Relaxed structures from a DFT study of a 5-layer stack of WS2 in AbA BcB AbA BcB AbA stacking; sites lettered from the bottom, anions in capitals

They can include metastable forms, forms that only their symmetry keeps from distorting, and reference structures, such as a clean host or a free molecule. Many lattices were held, and may come from another functional.

A free-standing sheet (10 S and 5 W atoms), relaxed in r2SCAN+rVV10:
15
Lattice="2.7482 -1.5867 0 2.7482 1.5867 0 0 0 43" pbc="T T F"
S 0 0 7.425
W 1.832 0 8.989
S 0 0 10.554
S 1.832 0 13.685
W 3.664 0 15.249
S 1.832 0 16.814
S 0 0 19.935
W 1.832 0 21.5
S 0 0 23.065
S 1.832 0 26.186
W 3.664 0 27.751
S 1.832 0 29.315
S 0 0 32.446
W 1.832 0 34.011
S 0 0 35.575

A free-standing sheet (10 S and 5 W atoms), relaxed in rev-vdW-DF2:
15
Lattice="2.7455 -1.5851 0 2.7455 1.5851 0 0 0 43" pbc="T T F"
S 0 0 7.503
W 1.83 0 9.081
S 0 0 10.661
S 1.83 0 13.712
W 3.661 0 15.291
S 1.83 0 16.87
S 0 0 19.92
W 1.83 0 21.5
S 0 0 23.08
S 1.83 0 26.13
W 3.661 0 27.709
S 1.83 0 29.288
S 0 0 32.339
W 1.83 0 33.919
S 0 0 35.497

A free-standing sheet (10 S and 5 W atoms), relaxed in optB86b-vdW:
15
Lattice="2.7439 -1.5842 0 2.7439 1.5842 0 0 0 43" pbc="T T F"
S 0 0 7.467
W 1.829 0 9.046
S 0 0 10.626
S 1.829 0 13.694
W 3.659 0 15.273
S 1.829 0 16.853
S 0 0 19.92
W 1.829 0 21.5
S 0 0 23.08
S 1.829 0 26.147
W 3.659 0 27.727
S 1.829 0 29.306
S 0 0 32.374
W 1.829 0 33.954
S 0 0 35.533

A free-standing sheet (10 S and 5 W atoms), relaxed in LDA:
15
Lattice="2.7114 -1.5654 0 2.7114 1.5654 0 0 0 43" pbc="T T F"
S 0 0 7.791
W 1.808 0 9.355
S 0 0 10.922
S 1.808 0 13.858
W 3.615 0 15.424
S 1.808 0 16.99
S 0 0 19.934
W 1.808 0 21.5
S 0 0 23.066
S 1.808 0 26.01
W 3.615 0 27.576
S 1.808 0 29.142
S 0 0 32.078
W 1.808 0 33.645
S 0 0 35.209
